Relaxed crystal structures

CsAuF4 (I4/mcm), relaxed in r2SCAN:
{"group": "I4/mcm", "cell": {"a": 6.419, "c": 12.579}, "sites": [["Cs", "4a", 0, 0, 0.25], ["Au", "4d", 0, 0.5, 0], ["F", "16l", 0.1512, 0.6512, 0.1079]]}

KAuF4 (Pm-3m), relaxed in r2SCAN:
{"group": "Pm-3m", "cell": {"a": 7.499}, "sites": [["K", "3d", 0.5, 0, 0], ["Au", "3c", 0, 0.5, 0.5], ["F", "12i", 0, 0.3183, 0.3183]]}

RbAuF4 (Pm-3m), relaxed in r2SCAN:
{"group": "Pm-3m", "cell": {"a": 7.843}, "sites": [["Rb", "3d", 0.5, 0, 0], ["Au", "3c", 0, 0.5, 0.5], ["F", "12i", 0, 0.3263, 0.3263]]}

CsAuF4 (Pm-3m), relaxed in r2SCAN:
{"group": "Pm-3m", "cell": {"a": 8.267}, "sites": [["Cs", "3d", 0.5, 0, 0], ["Au", "3c", 0, 0.5, 0.5], ["F", "12i", 0, 0.3351, 0.3351]]}
